Relaxed crystal structures

Ca2YAu3 (Cmmm), relaxed in r2SCAN:
{"group": "Cmmm", "cell": {"a": 5.076, "b": 15.423, "c": 3.568}, "sites": [["Ca", "4i", 0, 0.3311, 0], ["Y", "2a", 0, 0, 0], ["Au", "2c", 0.5, 0, 0.5], ["Au", "4j", 0, 0.1569, 0.5]]}

Ca2MnO3 (P-3m1), relaxed in r2SCAN:
{"group": "P-3m1", "cell": {"a": 3.316, "c": 8.008}, "sites": [["Mn", "1a", 0, 0, 0], ["Ca", "2d", "1/3", "2/3", 0.675], ["O", "2d", "1/3", "2/3", 0.153], ["O", "1b", 0, 0, 0.5]]}

Ca2CrN3 (C2/c), relaxed in r2SCAN:
{"group": "C2/c", "cell": {"a": 5.461, "b": 10.364, "c": 11.53, "beta": 88.71}, "sites": [["Ca", "8f", 0.7617, 0.7007, 0.354], ["Ca", "8f", 0.7679, 0.3894, 0.4217], ["Cr", "8f", 0.7387, 0.5011, 0.1617], ["N", "8f", 0.6995, 0.6645, 0.132], ["N", "8f", 0.7774, 0.4064, 0.0388], ["N", "4e", 0, 0.4878, 0.25], ["N", "4e", 0, 0.9265, 0.25]]}

Ca2MnN3 (C2/c), relaxed in r2SCAN:
{"group": "C2/c", "cell": {"a": 5.396, "b": 10.34, "c": 11.547, "beta": 88.24}, "sites": [["Ca", "8f", 0.7603, 0.7011, 0.3535], ["Ca", "8f", 0.7585, 0.3893, 0.4236], ["Mn", "8f", 0.7417, 0.5016, 0.1621], ["N", "8f", 0.7088, 0.6655, 0.1336], ["N", "8f", 0.7644, 0.4065, 0.0392], ["N", "4e", 0, 0.4816, 0.25], ["N", "4e", 0, 0.9284, 0.25]]}

Ca2CrN3 (P-1), relaxed in r2SCAN:
{"group": "P-1", "cell": {"a": 5.528, "b": 5.698, "c": 6.299, "alpha": 72.66, "beta": 67.87, "gamma": 63.79}, "sites": [["Ca", "2i", 0.0883, 0.186, 0.1749], ["Ca", "2i", 0.3435, 0.5523, 0.3011], ["Cr", "2i", 0.3546, 0.0592, 0.6885], ["N", "2i", 0.1083, 0.3659, 0.7455], ["N", "2i", 0.3094, 0.9001, 0.4921], ["N", "2i", 0.406, 0.829, 0.9248]]}

Ca2AgSi3 (Fmmm), relaxed in r2SCAN:
{"group": "Fmmm", "cell": {"a": 8.294, "b": 14.35, "c": 8.658}, "sites": [["Ca", "8i", 0, 0, 0.2473], ["Ca", "8f", 0.25, 0.25, 0.25], ["Ag", "8h", 0, 0.3334, 0], ["Si", "8h", 0, 0.162, 0], ["Si", "16o", 0.2441, 0.081, 0]]}

LiCa2Si3 (Fmmm), relaxed in r2SCAN:
{"group": "Fmmm", "cell": {"a": 8.349, "b": 14.366, "c": 8.502}, "sites": [["Ca", "8i", 0, 0, 0.2456], ["Ca", "8f", 0.25, 0.25, 0.25], ["Li", "8h", 0, 0.3332, 0], ["Si", "8h", 0, 0.1624, 0], ["Si", "16o", 0.2455, 0.0814, 0]]}

LiCa2Ge3 (Pnnm), relaxed in PBEsol:
{"group": "Pnnm", "cell": {"a": 10.619, "b": 11.263, "c": 4.364}, "sites": [["Li", "4g", 0.1368, 0.2182, 0], ["Ca", "4g", 0.1781, 0.9287, 0], ["Ca", "4g", 0.4476, 0.1476, 0], ["Ge", "4g", 0.1115, 0.455, 0], ["Ge", "4g", 0.2433, 0.6435, 0], ["Ge", "4g", 0.4727, 0.6053, 0]]}

LiCa2Ge3 (Fmmm), relaxed in PBEsol:
{"group": "Fmmm", "cell": {"a": 8.477, "b": 14.587, "c": 8.393}, "sites": [["Ca", "8i", 0, 0, 0.2411], ["Ca", "8f", 0.25, 0.25, 0.25], ["Li", "8h", 0, 0.3333, 0], ["Ge", "8h", 0, 0.1673, 0], ["Ge", "16o", 0.2537, 0.0835, 0]]}

Ca2NiSi3 (Fmmm), relaxed in PBEsol:
{"group": "Fmmm", "cell": {"a": 7.935, "b": 13.745, "c": 8.521}, "sites": [["Ca", "8i", 0, 0, 0.2502], ["Ca", "8f", 0.25, 0.25, 0.25], ["Ni", "8h", 0, 0.333, 0], ["Si", "8h", 0, 0.1716, 0], ["Si", "16o", 0.2581, 0.086, 0]]}

LiCa2Si3 (P6/mmm), relaxed in PBEsol:
{"group": "P6/mmm", "cell": {"a": 8.295, "c": 4.123}, "sites": [["Ca", "1a", 0, 0, 0], ["Ca", "3f", 0.5, 0, 0], ["Li", "2d", "1/3", "2/3", 0.5], ["Si", "6m", 0.164, 0.328, 0.5]]}

Ca2MgSi3 (Pnnm), relaxed in PBEsol:
{"group": "Pnnm", "cell": {"a": 10.509, "b": 11.069, "c": 4.401}, "sites": [["Mg", "4g", 0.1357, 0.2194, 0], ["Ca", "4g", 0.1773, 0.9206, 0], ["Ca", "4g", 0.4443, 0.1452, 0], ["Si", "4g", 0.1069, 0.4591, 0], ["Si", "4g", 0.2428, 0.6335, 0], ["Si", "4g", 0.4708, 0.6013, 0]]}

Ca2UN3 (C2/m), relaxed in r2SCAN:
{"group": "C2/m", "cell": {"a": 6.056, "b": 10.484, "c": 6.015, "beta": 109.72}, "sites": [["U", "4g", 0, 0.167, 0], ["Ca", "2b", 0, 0.5, 0], ["Ca", "2c", 0, 0, 0.5], ["Ca", "4h", 0, 0.6644, 0.5], ["N", "4i", 0.2139, 0, 0.222], ["N", "8j", 0.2537, 0.3192, 0.2161]]}
